Relaxed structures: K3Cl2Br

The Cl and Br atoms of K3Cl2Br were arranged in different patterns on the sites that they share. All patterns used one cell of 12 atoms with 6 of these sites, and the atoms and the lattice relaxed.

K3Cl2Br (P-6m2), P-6m2 order with 38% unlike pairs, relaxed in PBE (GPAW):
{"group": "P-6m2", "cell": {"a": 4.44, "c": 11.904}, "sites": [["Br", "1a", 0, 0, 0], ["Cl", "2h", "1/3", "2/3", 0.3348], ["K", "1f", "2/3", "1/3", 0.5], ["K", "2i", "2/3", "1/3", 0.1741]]}

K3Cl2Br (P-6m2), P-6m2 order with 25% unlike pairs, relaxed in PBE (GPAW):
{"group": "P-6m2", "cell": {"a": 4.442, "c": 23.772}, "sites": [["Br", "2g", 0, 0, 0.3323], ["Cl", "1e", "2/3", "1/3", 0], ["Cl", "1f", "2/3", "1/3", 0.5], ["Cl", "2g", 0, 0, 0.161], ["K", "2h", "1/3", "2/3", 0.0806], ["K", "2h", "1/3", "2/3", 0.2435], ["K", "2h", "1/3", "2/3", 0.4194]]}

K3Cl2Br (P3m1), relaxed in PBE (GPAW):
{"group": "P3m1", "cell": {"a": 4.442, "c": 11.886}, "sites": [["Br", "1a", 0, 0, 0.331], ["Cl", "1a", 0, 0, 0.6735], ["Cl", "1c", "2/3", "1/3", 0.9956], ["K", "1b", "1/3", "2/3", 0.1567], ["K", "1b", "1/3", "2/3", 0.5087], ["K", "1b", "1/3", "2/3", 0.8345]]}

K3Cl2Br (P-6m2), P-6m2 order with 19% unlike pairs, relaxed in PBE (GPAW):
{"group": "P-6m2", "cell": {"a": 4.442, "c": 23.775}, "sites": [["Br", "2g", 0, 0, 0.4114], ["Cl", "2g", 0, 0, 0.0827], ["Cl", "2i", "2/3", "1/3", 0.2437], ["K", "1c", "1/3", "2/3", 0], ["K", "1d", "1/3", "2/3", 0.5], ["K", "2h", "1/3", "2/3", 0.1632], ["K", "2h", "1/3", "2/3", 0.3243]]}
